Relaxed point defects in AgMoPO6 (P21/c)

Each is one defect in a periodic cell, named by the atoms that it adds and removes. Nearby atoms may have rearranged, and its site needn't be the most stable one. Unless it was free, the lattice is the bulk crystal's, which may come from another functional.

N in place of one O atom (Ag16Mo16NO95P16, charge -1), loosely relaxed in r2SCAN:
144
Lattice="-12.6912 0 0.0551 -5.7528 0 12.1111 -6.3456 11.9238 0.0275" pbc="T T T"
O -4.678 8.042 0.117
O -11.012 8.073 0.145
O -10.873 5.394 0.548
O -14.172 8.796 0.455
O -7.767 8.801 0.468
O -4.479 5.343 0.554
O -4.861 0.812 0.76
P -14.289 7.315 0.826
P -7.926 7.322 0.815
O -11.187 0.889 0.909
O -9.862 10.605 1.038
O -16.212 10.654 1.086
O -12.315 10.519 1.18
O -18.655 10.589 1.304
Mo -14.292 10.713 1.433
Mo -7.931 10.724 1.437
Ag -12.924 2.503 1.524
Ag -6.546 2.53 1.525
O -13.014 6.805 1.509
O -6.662 6.766 1.49
P -11.096 11.401 1.518
Mo -11.079 7.184 1.625
Mo -4.732 7.172 1.61
P -17.422 11.474 1.615
O -1.58 0.467 1.749
Ag -9.541 3.369 1.657
Ag -3.14 3.471 1.672
O -7.839 0.452 1.752
O -15.432 7.111 1.836
O -9.084 7.122 1.807
O -11.231 8.388 2.846
O -17.578 8.391 2.868
O -14.337 9.948 2.995
O -8.016 9.961 2.999
O -11.007 11.596 3.021
O -13.918 4 3.134
O -7.576 3.997 3.1
O -10.971 5.672 3.083
O -4.614 5.687 3.072
O -17.277 11.599 3.127
O -4.369 2.402 3.195
O -10.641 2.417 3.34
O -12.83 1.134 4.318
O -6.504 1.12 4.298
O -7.729 6.414 4.332
Mo -4.503 1.215 4.441
O -14.076 6.409 4.395
Ag -18.721 9.566 4.406
Ag -12.398 9.6 4.354
Mo -10.836 1.204 4.541
O -15.26 0.809 4.624
P -17.189 5.472 4.623
P -10.846 5.465 4.579
Ag -15.335 8.495 4.617
Ag -9.016 8.493 4.562
O -8.914 0.777 4.69
Mo -14.006 4.736 4.702
Mo -7.657 4.747 4.661
O -15.972 4.572 4.917
O -9.624 4.576 4.889
O -12.073 4.675 5.089
O -5.729 4.682 5.056
P -13.99 1.34 5.31
P -7.633 1.349 5.318
O -10.708 6.794 5.316
O -17.049 6.798 5.367
O -7.783 2.835 5.632
O -17.448 11.323 5.639
O -11.078 11.331 5.575
O -14.124 2.824 5.655
O -4.571 2.131 5.878
O -10.924 2.089 6.023
O -20.185 9.846 6.236
O -13.883 9.864 6.206
O -10.677 9.09 6.486
O -13.705 0.61 6.612
O -7.318 0.646 6.63
O -16.978 9.107 6.559
O -7.736 5.139 6.802
O -14.109 5.094 6.866
P -17.13 10.585 6.927
P -10.793 10.57 6.859
O -12.724 7.209 7.077
O -19.064 7.26 7.123
O -8.823 7.362 7.214
O -15.165 7.339 7.265
P -7.61 6.464 7.542
Mo -17.137 7.175 7.515
Mo -10.795 7.155 7.456
O -9.513 11.08 7.533
Ag -9.34 3.382 7.625
P -13.959 6.432 7.589
O -15.857 11.135 7.589
Mo -20.279 10.713 7.727
Mo -13.926 10.716 7.71
Ag -12.416 2.397 7.82
Ag -15.668 3.328 7.776
O -17.068 5.517 7.842
O -10.691 5.491 7.78
Ag -5.94 2.166 7.926
O -18.279 10.776 7.932
O -11.942 10.772 7.861
O -20.423 9.492 8.931
O -14.098 9.487 8.896
O -10.862 7.897 9.02
N -16.748 1.994 9.146
O -13.84 6.25 9.089
O -20.211 6.256 9.1
O -17.205 7.925 9.081
O -13.816 0.291 9.156
O -7.451 0.28 9.161
O -10.458 1.957 9.165
O -7.316 3.528 9.289
O -13.573 3.55 9.371
O -9.396 4.846 10.351
O -15.724 4.861 10.388
Ag -21.63 8.349 10.447
O -23.324 11.477 10.43
O -16.926 11.457 10.42
Ag -15.27 8.425 10.473
Mo -20.088 4.745 10.556
Mo -13.739 4.768 10.578
Ag -18.249 9.402 10.645
P -13.722 0.505 10.661
P -7.352 0.515 10.665
Mo -10.524 1.199 10.727
Mo -16.856 1.272 10.695
O -18.16 5.116 10.662
O -11.81 5.16 10.705
Ag -11.702 9.512 10.706
O -12.476 1.371 10.971
O -6.181 1.428 11.013
O -8.616 1.291 11.126
O -14.909 1.311 11.179
P -16.884 4.632 11.373
P -10.53 4.622 11.362
O -19.936 11.088 11.415
O -13.602 11.103 11.429
O -20.327 6.572 11.644
O -13.974 6.597 11.623
O -10.658 3.135 11.706
O -16.985 3.16 11.764
O -20.155 3.877 12.048
O -13.812 3.899 12.07

N in place of one O atom (Ag16Mo16NO95P16, charge +1), loosely relaxed in r2SCAN:
144
Lattice="-12.6912 0 0.0551 -5.7528 0 12.1111 -6.3456 11.9238 0.0275" pbc="T T T"
O -4.656 7.999 0.141
O -10.95 7.952 0.163
O -14.15 8.767 0.478
O -10.853 5.228 0.617
O -4.432 5.301 0.572
O -7.8 8.741 0.567
O -11.363 0.807 0.679
O -4.814 0.791 0.745
P -14.267 7.29 0.872
P -7.91 7.25 0.868
O -16.215 10.703 1.044
O -9.842 10.583 1.075
O -12.301 10.518 1.203
O -18.641 10.49 1.35
Mo -14.289 10.736 1.42
Ag -12.934 2.512 1.54
Ag -6.507 2.555 1.539
O -6.631 6.71 1.528
O -12.989 6.772 1.547
Mo -7.924 10.677 1.506
P -11.077 11.396 1.53
P -17.463 11.473 1.539
Mo -4.717 7.143 1.64
Mo -11.053 7.099 1.655
O -1.52 0.425 1.777
O -7.815 0.466 1.751
Ag -9.473 3.586 1.781
Ag -3.152 3.601 1.799
O -9.059 6.966 1.845
O -15.411 7.096 1.883
O -11.148 8.339 2.846
O -17.554 8.375 2.888
O -14.361 9.963 2.975
O -10.995 11.629 3.034
O -17.302 11.786 3.008
O -4.614 5.676 3.123
O -8.007 9.949 3.083
O -4.529 2.45 3.223
O -13.909 4.011 3.182
O -7.541 3.977 3.198
O -10.951 5.619 3.154
O -10.705 2.519 3.327
Ag -12.315 9.653 4.223
O -6.556 1.046 4.346
O -12.895 1.265 4.334
O -14.029 6.451 4.336
O -7.716 6.412 4.376
Mo -4.559 1.248 4.457
Mo -10.913 1.282 4.504
Ag -15.393 8.471 4.473
Ag -9.074 8.481 4.523
Ag -18.816 9.345 4.477
O -15.315 0.983 4.605
O -8.98 0.839 4.684
Mo -13.978 4.801 4.724
Mo -7.639 4.76 4.739
P -17.152 5.499 4.679
P -10.825 5.45 4.655
O -15.943 4.581 4.952
O -9.602 4.556 4.988
O -12.07 4.693 5.185
O -5.696 4.735 5.164
P -7.689 1.326 5.335
P -14.046 1.445 5.343
O -16.956 6.83 5.4
O -10.666 6.783 5.368
O -17.578 11.345 5.496
O -11.097 11.341 5.603
O -7.734 2.795 5.742
O -14.13 2.915 5.774
O -4.656 2.143 5.921
O -13.939 9.9 5.904
O -10.953 2.104 6.024
O -20.289 9.861 6.266
O -10.597 9.075 6.444
O -17.15 9.157 6.501
O -7.425 0.533 6.639
O -13.825 0.636 6.603
O -14.218 5.405 6.845
P -17.266 10.653 6.807
O -7.678 5.118 6.881
P -10.833 10.524 6.851
O -12.599 7.341 7.133
O -19.011 7.242 7.159
O -8.749 7.359 7.213
Mo -14.052 10.662 7.431
O -15.935 11.18 7.382
Mo -10.683 7.198 7.508
N -15.046 7.777 7.481
Ag -5.825 3.146 7.555
Ag -9.523 3.445 7.582
P -7.547 6.467 7.596
Mo -17.071 7.311 7.557
O -9.635 11.071 7.636
Ag -15.631 3.517 7.742
P -13.844 6.617 7.668
Mo -20.361 10.743 7.74
O -12.109 10.561 7.758
Ag -12.427 2.265 7.89
O -10.648 5.533 7.86
O -16.861 5.647 7.863
O -18.35 10.918 7.853
O -14.662 8.957 8.195
O -20.404 9.527 8.948
O -16.674 1.936 9.103
O -13.699 6.311 9.142
O -10.732 7.977 9.056
O -17.2 8.054 9.119
O -13.86 0.334 9.165
O -10.469 1.926 9.184
O -20.189 6.284 9.156
O -14.023 11.574 9.219
O -13.593 3.57 9.348
O -7.117 3.572 9.301
O -15.689 4.837 10.42
O -9.326 4.775 10.376
O -23.166 11.434 10.378
O -17.012 11.42 10.416
O -6.176 1.206 10.539
Ag -21.515 8.277 10.471
Ag -15.188 8.403 10.506
P -7.383 0.262 10.563
Mo -16.873 1.189 10.647
Mo -20.035 4.73 10.608
Mo -13.687 4.758 10.597
P -13.738 0.519 10.67
Mo -10.533 1.153 10.739
O -11.75 5.091 10.713
O -18.119 5.222 10.716
Ag -18.301 9.345 10.695
Ag -11.628 9.442 10.837
O -8.573 1.122 11.013
O -12.501 1.385 10.988
O -14.962 1.31 11.178
P -16.875 4.592 11.369
P -10.473 4.564 11.384
O -19.955 11.098 11.417
O -13.476 10.994 11.503
O -17.093 3.094 11.594
O -13.927 6.567 11.644
O -10.586 3.078 11.727
O -20.319 6.515 11.711
O -20.063 3.796 12.059
O -13.749 3.865 12.074

N in place of one O atom (Ag16Mo16NO95P16, atomic moments summing to 0.8 μB), loosely relaxed in r2SCAN:
144
Lattice="-12.6912 0 0.0551 -5.7528 0 12.1111 -6.3456 11.9238 0.0275" pbc="T T T"
O -4.682 8.043 0.115
O -11.011 8.063 0.149
O -4.48 5.347 0.547
O -14.15 8.801 0.458
O -7.777 8.799 0.47
O -10.858 5.378 0.566
O -4.864 0.826 0.743
O -11.195 0.879 0.849
P -14.282 7.319 0.825
P -7.925 7.318 0.828
O -9.861 10.618 1.023
O -16.214 10.658 1.051
O -12.311 10.533 1.197
O -18.652 10.578 1.256
Mo -14.29 10.716 1.429
Mo -7.934 10.716 1.426
Ag -12.95 2.51 1.541
Ag -6.555 2.534 1.517
O -13.009 6.802 1.513
O -6.658 6.777 1.507
P -11.091 11.419 1.502
Mo -11.081 7.189 1.637
Mo -4.729 7.177 1.613
P -17.426 11.465 1.583
O -7.85 0.457 1.738
O -1.552 0.462 1.728
Ag -9.534 3.503 1.718
Ag -3.157 3.578 1.715
O -15.427 7.125 1.835
O -9.083 7.119 1.82
O -17.563 8.398 2.873
O -11.226 8.402 2.85
O -14.358 9.963 2.994
O -8.009 9.972 2.993
O -10.975 11.633 3.005
O -7.562 4.01 3.094
O -10.986 5.679 3.095
O -4.594 5.682 3.075
O -17.299 11.616 3.089
O -4.365 2.426 3.224
O -13.915 3.999 3.154
O -10.634 2.419 3.322
O -6.503 1.119 4.273
O -12.832 1.164 4.315
O -7.718 6.423 4.342
Mo -4.497 1.197 4.416
O -14.074 6.412 4.402
Ag -18.739 9.542 4.405
Ag -12.432 9.509 4.376
Mo -10.838 1.209 4.523
O -15.259 0.831 4.615
P -17.182 5.466 4.629
P -10.847 5.462 4.589
Ag -15.38 8.481 4.568
Ag -9.004 8.469 4.557
O -8.914 0.756 4.671
Mo -14 4.743 4.721
Mo -7.648 4.753 4.66
O -15.968 4.565 4.937
O -9.619 4.578 4.879
O -12.07 4.669 5.105
O -5.723 4.674 5.056
P -13.99 1.35 5.312
P -7.64 1.354 5.281
O -10.71 6.789 5.331
O -17.047 6.792 5.372
O -11.076 11.294 5.534
O -7.795 2.831 5.609
O -17.454 11.321 5.617
O -14.134 2.826 5.691
O -4.591 2.059 5.915
O -10.904 2.086 6.008
O -20.201 9.825 6.232
O -13.889 9.828 6.202
O -16.986 9.108 6.549
O -10.673 9.074 6.491
O -13.708 0.599 6.6
O -7.316 0.646 6.603
O -7.737 5.127 6.797
P -10.792 10.554 6.83
O -14.111 5.103 6.877
P -17.145 10.584 6.905
O -19.063 7.245 7.128
O -12.722 7.211 7.083
O -8.822 7.347 7.227
O -15.166 7.347 7.267
P -7.608 6.447 7.543
Mo -10.795 7.14 7.464
Mo -17.136 7.174 7.514
O -9.529 11.094 7.517
Ag -9.313 3.369 7.618
P -13.961 6.443 7.598
O -15.862 11.138 7.568
Mo -20.283 10.707 7.712
Mo -13.96 10.687 7.691
Ag -12.409 2.42 7.802
Ag -15.694 3.38 7.767
O -10.696 5.48 7.797
O -11.951 10.792 7.824
Ag -5.72 1.626 7.873
O -17.053 5.517 7.854
O -18.286 10.783 7.915
O -20.442 9.501 8.926
O -14.108 9.476 8.89
O -10.865 7.9 9.024
O -13.834 0.299 9.139
O -7.374 0.29 9.143
O -10.467 1.963 9.147
O -20.204 6.233 9.101
O -13.844 6.262 9.098
O -17.203 7.934 9.075
N -16.813 2.125 9.164
O -7.271 3.497 9.309
O -13.585 3.552 9.369
O -9.383 4.84 10.349
O -15.72 4.879 10.388
Ag -21.606 8.228 10.401
O -16.959 11.466 10.411
O -23.401 11.568 10.372
Ag -15.272 8.404 10.48
P -13.721 0.501 10.641
Mo -20.078 4.715 10.553
Mo -13.727 4.773 10.577
Ag -18.259 9.377 10.644
P -7.343 0.513 10.659
Mo -10.534 1.209 10.713
Mo -16.865 1.309 10.746
O -18.154 5.146 10.682
O -11.802 5.156 10.694
Ag -11.696 9.479 10.747
O -12.497 1.387 10.957
O -6.182 1.434 11.041
O -14.939 1.294 11.148
O -8.618 1.276 11.081
P -10.522 4.619 11.356
P -16.876 4.656 11.371
O -19.94 11.095 11.404
O -13.592 11.093 11.402
O -13.965 6.591 11.635
O -10.652 3.132 11.696
O -16.986 3.166 11.734
O -20.325 6.572 11.65
O -20.146 3.862 12.054
O -13.816 3.891 12.062

N in place of one O atom (Ag16Mo16NO95P16, charge +3), loosely relaxed in r2SCAN:
144
Lattice="-12.6912 0 0.0551 -5.7528 0 12.1111 -6.3456 11.9238 0.0275" pbc="T T T"
O -4.753 8.055 0.084
O -10.941 8.077 0.197
O -14.116 8.813 0.412
O -10.843 5.396 0.523
O -4.476 5.387 0.489
O -7.803 8.657 0.527
O -11.191 0.885 0.807
O -4.835 0.859 0.796
P -14.287 7.352 0.815
P -7.958 7.071 0.868
O -16.239 10.631 1.06
O -9.753 10.73 1.098
Mo -7.898 10.322 1.241
O -12.243 10.531 1.174
O -18.724 10.683 1.326
Mo -14.259 10.704 1.401
Ag -6.625 2.554 1.474
Ag -12.687 2.86 1.536
O -6.664 6.604 1.462
O -13.027 6.826 1.528
Mo -4.711 7.174 1.564
P -17.396 11.498 1.581
P -11.083 11.461 1.562
O -7.831 0.441 1.727
Ag -3.245 3.584 1.703
Mo -11.119 7.173 1.654
Ag -9.549 3.65 1.802
O -15.451 7.218 1.824
O -9.079 6.99 1.873
O -17.777 8.356 2.809
O -11.144 8.374 2.883
O -7.996 10.114 2.925
O -13.332 1.143 2.962
O -4.576 5.672 3.034
O -14.304 9.94 2.957
O -7.622 3.977 3.128
O -13.942 4.071 3.085
O -10.988 5.615 3.063
O -11.006 11.611 3.063
O -17.249 11.657 3.078
O -10.721 2.404 3.311
O -4.245 2.375 3.314
N -12.911 1.137 4.117
O -6.5 1.184 4.341
O -7.734 6.414 4.347
O -14.068 6.468 4.35
Ag -12.395 9.563 4.363
Mo -10.71 1.171 4.521
Mo -4.563 1.206 4.524
P -10.866 5.436 4.571
P -17.201 5.477 4.592
Ag -9.04 8.494 4.631
O -2.645 0.635 4.686
O -8.855 0.76 4.717
Mo -7.665 4.747 4.687
Mo -14.022 4.807 4.663
Ag -15.277 8.545 4.69
Ag -18.814 8.972 4.666
O -15.967 4.613 4.937
O -9.64 4.564 4.906
O -5.729 4.658 5.014
O -12.107 4.652 5.063
O -17.115 6.815 5.327
O -10.751 6.779 5.285
P -14.141 1.291 5.385
P -7.607 1.357 5.401
O -14.173 2.781 5.58
O -17.466 11.319 5.579
O -11.174 11.311 5.622
O -7.8 2.835 5.71
O -11.039 2.062 5.956
O -4.541 2.102 5.999
O -20.233 9.798 6.225
O -13.871 9.848 6.25
O -17.008 9.101 6.513
O -10.687 9.071 6.518
O -13.596 0.585 6.58
O -7.293 0.636 6.689
O -14.096 5.094 6.812
O -7.704 5.111 6.816
P -10.822 10.548 6.889
P -17.155 10.587 6.877
O -12.748 7.214 7.058
O -19.095 7.269 7.101
O -15.196 7.316 7.236
O -8.854 7.306 7.195
Mo -10.822 7.085 7.412
P -7.621 6.45 7.544
Mo -17.169 7.162 7.481
O -15.877 11.123 7.547
O -9.521 11.085 7.524
Ag -15.761 3.482 7.618
P -13.976 6.427 7.555
Ag -9.365 3.411 7.665
O -10.745 5.413 7.689
Mo -20.293 10.658 7.734
Mo -13.957 10.7 7.743
Ag -12.335 2.495 7.782
Ag -5.979 2.596 7.753
O -17.117 5.497 7.807
O -11.945 10.725 7.936
O -18.302 10.76 7.889
O -20.43 9.44 8.922
O -14.136 9.472 8.93
O -10.874 7.748 9.019
O -17.246 7.907 9.047
O -13.851 0.264 9.128
O -13.868 6.218 9.057
O -20.215 6.257 9.104
O -16.779 2.027 9.202
O -10.435 1.965 9.17
O -7.483 0.226 9.258
O -13.618 3.47 9.299
O -7.266 3.526 9.313
Ag -11.459 9.513 10.248
O -15.736 4.839 10.327
O -9.396 4.802 10.322
Ag -15.313 8.151 10.326
Ag -21.594 8.164 10.379
Mo -13.734 4.697 10.495
O -16.875 11.487 10.465
O -23.358 11.552 10.482
P -13.72 0.485 10.624
Mo -20.095 4.744 10.577
O -11.828 5.135 10.641
Ag -18.174 9.429 10.63
P -7.367 0.635 10.699
Mo -10.53 1.235 10.74
O -18.163 5.15 10.667
Mo -16.851 1.298 10.766
O -12.494 1.368 10.939
O -6.144 1.518 10.965
O -14.938 1.298 11.127
O -8.602 1.417 11.162
P -10.547 4.621 11.326
P -16.875 4.661 11.336
O -19.946 11.088 11.402
O -14.03 6.537 11.615
O -13.567 11.306 11.632
O -16.986 3.176 11.741
O -10.702 3.15 11.72
O -20.339 6.56 11.672
O -13.831 3.856 11.996
O -20.136 3.892 12.076

N in place of one O atom (Ag16Mo16NO95P16, charge +2, atomic moments summing to 0.8 μB), loosely relaxed in r2SCAN:
144
Lattice="-12.6912 0 0.0551 -5.7528 0 12.1111 -6.3456 11.9238 0.0275" pbc="T T T"
O -4.655 7.982 0.135
O -10.943 7.944 0.164
O -14.149 8.765 0.47
O -10.855 5.216 0.626
O -4.426 5.287 0.604
O -7.818 8.727 0.552
O -11.347 0.795 0.666
O -4.82 0.788 0.738
P -7.919 7.235 0.875
P -14.267 7.289 0.869
O -16.216 10.682 1.04
O -9.844 10.58 1.056
O -12.304 10.517 1.206
O -18.646 10.487 1.336
Mo -14.292 10.733 1.414
Ag -12.901 2.516 1.535
Ag -6.531 2.536 1.52
O -6.633 6.717 1.539
O -12.989 6.774 1.546
Mo -7.925 10.681 1.491
P -11.076 11.394 1.523
P -17.46 11.461 1.527
Mo -4.718 7.136 1.64
O -1.518 0.429 1.746
O -7.83 0.465 1.738
Mo -11.058 7.093 1.656
Ag -9.477 3.57 1.781
Ag -3.136 3.56 1.786
O -9.062 6.963 1.861
O -15.41 7.103 1.884
O -11.153 8.342 2.839
O -17.548 8.381 2.885
O -14.355 9.969 2.976
O -10.978 11.63 3.026
O -17.302 11.777 2.998
O -8.024 9.967 3.072
O -4.53 2.463 3.213
O -13.901 4.018 3.176
O -7.524 4.015 3.188
O -10.963 5.619 3.159
O -4.601 5.703 3.162
O -10.703 2.517 3.327
Ag -12.328 9.65 4.224
O -6.552 1.038 4.305
O -12.896 1.258 4.324
O -14.054 6.446 4.343
Mo -4.541 1.256 4.438
O -7.722 6.432 4.387
Ag -15.453 8.472 4.369
Ag -18.829 9.384 4.435
Mo -10.926 1.273 4.489
Ag -9.089 8.485 4.495
O -15.309 0.991 4.599
O -8.979 0.827 4.674
Mo -13.977 4.793 4.718
Mo -7.637 4.776 4.733
P -17.136 5.499 4.71
P -10.824 5.454 4.657
O -15.941 4.561 4.975
O -9.599 4.556 4.982
O -12.073 4.706 5.199
O -5.696 4.764 5.2
P -7.684 1.344 5.273
P -14.039 1.441 5.344
O -10.653 6.787 5.369
O -16.905 6.824 5.451
O -17.567 11.317 5.483
O -11.098 11.346 5.583
O -7.725 2.798 5.707
O -14.117 2.911 5.779
O -4.666 2.143 5.906
O -13.946 9.883 5.937
O -10.957 2.078 6.019
O -20.27 9.845 6.259
O -10.61 9.085 6.437
O -17.081 9.138 6.491
O -13.811 0.623 6.594
O -7.404 0.551 6.606
P -10.822 10.54 6.832
P -17.248 10.636 6.794
O -7.719 5.105 6.893
O -14.245 5.415 6.861
O -19.045 7.22 7.133
O -12.623 7.348 7.088
O -8.759 7.367 7.238
Mo -14.023 10.761 7.398
O -15.916 11.174 7.369
Mo -10.686 7.215 7.499
Ag -5.831 3.138 7.562
Ag -9.559 3.454 7.579
P -7.587 6.442 7.613
Mo -17.184 7.329 7.564
O -9.621 11.077 7.615
Ag -15.646 3.503 7.731
P -13.787 6.574 7.695
N -15.024 7.811 7.673
O -12.102 10.608 7.741
Mo -20.352 10.733 7.732
O -18.33 10.876 7.842
Ag -12.422 2.279 7.888
O -10.678 5.556 7.869
O -16.846 5.698 7.926
O -14.62 8.93 8.264
O -20.411 9.514 8.937
O -10.773 8.009 9.037
O -16.686 1.929 9.093
O -17.253 8.107 9.103
O -13.835 0.314 9.152
O -10.461 1.932 9.186
O -20.178 6.285 9.162
O -13.643 6.301 9.16
O -14.028 11.592 9.199
O -7.129 3.572 9.304
O -13.576 3.565 9.363
O -15.678 4.82 10.434
O -9.328 4.785 10.395
O -23.166 11.426 10.368
O -17.007 11.42 10.404
O -6.179 1.19 10.549
Ag -21.541 8.316 10.493
P -7.387 0.255 10.562
Mo -16.868 1.181 10.638
Mo -20.035 4.72 10.624
Mo -13.687 4.725 10.636
Ag -15.154 8.588 10.621
P -13.731 0.511 10.658
Mo -10.534 1.154 10.735
O -18.118 5.207 10.719
Ag -18.29 9.361 10.715
O -11.755 5.088 10.755
Ag -11.667 9.421 10.821
O -8.572 1.107 11.022
O -12.498 1.381 10.981
O -14.958 1.306 11.148
P -16.874 4.58 11.376
P -10.469 4.561 11.407
O -19.953 11.094 11.413
O -13.497 10.961 11.476
O -17.084 3.081 11.597
O -10.577 3.071 11.737
O -20.319 6.51 11.712
O -13.938 6.536 11.662
O -20.059 3.781 12.07
O -13.746 3.814 12.097

Ta in place of one Mo atom (Ag16Mo15O96P16Ta, charge -1), loosely relaxed in r2SCAN:
144
Lattice="-12.6912 0 0.0551 -5.7528 0 12.1111 -6.3456 11.9238 0.0275" pbc="T T T"
O -4.627 8.069 0.128
O -4.442 5.361 0.523
O -14.186 8.8 0.508
O -7.735 8.793 0.457
O -10.813 5.33 0.568
O -4.865 0.826 0.765
O -11.216 0.859 0.784
P -7.892 7.306 0.795
P -14.278 7.309 0.85
O -9.843 10.642 1.047
O -16.195 10.669 1.035
O -18.635 10.558 1.229
O -12.309 10.551 1.262
Mo -7.917 10.717 1.41
Ag -6.601 2.528 1.511
O -13.018 6.784 1.516
O -6.609 6.759 1.457
Mo -14.268 10.725 1.461
P -11.074 11.429 1.55
P -17.422 11.451 1.547
Ag -12.895 2.54 1.559
Ta -11.052 7.222 1.632
Mo -4.711 7.176 1.603
O -1.495 0.463 1.705
Ag -3.184 3.589 1.74
O -7.86 0.474 1.755
Ag -9.538 3.676 1.82
O -9.013 7.088 1.8
O -15.427 7.086 1.855
O -17.556 8.381 2.885
O -11.175 8.487 2.93
O -14.416 9.993 3.023
O -7.952 9.985 2.985
O -17.3 11.659 3.043
O -10.931 11.668 3.037
O -7.598 4.01 3.141
O -10.895 5.647 3.131
O -4.599 5.643 3.064
O -13.933 3.988 3.158
O -10.701 2.432 3.31
O -4.351 2.436 3.284
O -6.499 1.143 4.29
O -12.848 1.155 4.317
O -14.069 6.408 4.39
O -7.739 6.421 4.388
Ag -9.26 8.592 4.353
Ag -12.49 9.273 4.449
Mo -10.854 1.204 4.506
Mo -4.508 1.21 4.482
Ag -15.431 8.5 4.53
Ag -18.825 9.341 4.461
O -8.921 0.815 4.626
P -10.83 5.45 4.625
P -17.183 5.454 4.621
O -15.265 0.817 4.657
Mo -13.988 4.745 4.722
Mo -7.655 4.759 4.71
O -15.965 4.569 4.958
O -9.617 4.558 4.987
O -12.069 4.648 5.1
O -5.724 4.67 5.072
P -13.991 1.344 5.329
P -7.644 1.339 5.298
O -17.059 6.793 5.34
O -10.724 6.767 5.384
O -17.447 11.296 5.57
O -11.075 11.309 5.575
O -14.13 2.823 5.702
O -7.772 2.818 5.672
O -10.92 2.06 6.006
O -4.576 2.079 5.976
O -20.221 9.82 6.234
O -13.84 9.817 6.187
O -17.014 9.081 6.508
O -10.663 9.088 6.541
O -13.688 0.598 6.616
O -7.345 0.593 6.587
O -14.073 5.128 6.856
O -7.727 5.112 6.855
P -17.144 10.566 6.865
P -10.791 10.574 6.868
O -19.071 7.24 7.095
O -12.721 7.258 7.106
O -15.17 7.343 7.268
O -8.826 7.329 7.283
Mo -17.135 7.163 7.49
Mo -10.788 7.167 7.501
O -15.861 11.092 7.527
Ag -15.767 3.43 7.632
Ag -9.433 3.432 7.605
P -13.948 6.459 7.594
P -7.593 6.453 7.574
O -9.516 11.101 7.552
Mo -20.274 10.698 7.713
Mo -13.929 10.697 7.67
Ag -12.398 2.418 7.803
Ag -6.057 2.426 7.766
O -17.065 5.493 7.824
O -10.739 5.499 7.837
O -18.281 10.772 7.879
O -11.944 10.789 7.873
O -20.419 9.491 8.93
O -14.103 9.486 8.887
O -17.245 7.91 9.037
O -7.503 0.281 9.115
O -13.838 6.248 9.089
O -20.146 6.259 9.127
O -10.869 7.926 9.063
O -13.797 0.287 9.153
O -16.798 1.944 9.184
O -10.453 1.981 9.186
O -7.198 3.543 9.338
O -13.553 3.547 9.355
O -9.353 4.804 10.341
O -15.707 4.81 10.376
O -16.952 11.482 10.422
Ag -21.598 8.41 10.489
Ag -15.323 8.578 10.488
O -23.291 11.462 10.469
P -7.376 0.488 10.612
Mo -20.051 4.763 10.597
Mo -13.714 4.766 10.565
Ag -11.895 9.37 10.636
P -13.704 0.494 10.652
Mo -10.527 1.218 10.746
O -11.773 5.15 10.673
O -18.127 5.176 10.711
Ag -18.201 9.362 10.738
Mo -16.871 1.209 10.756
O -6.154 1.375 10.921
O -12.497 1.4 10.98
O -14.943 1.286 11.131
O -8.597 1.288 11.12
P -10.504 4.617 11.346
P -16.86 4.615 11.374
O -19.92 11.094 11.422
O -13.595 11.082 11.376
O -13.917 6.578 11.603
O -17.023 3.129 11.7
O -10.646 3.138 11.72
O -20.331 6.583 11.657
O -20.109 3.89 12.087
O -13.77 3.89 12.053
O -16.73 8.104 12.143
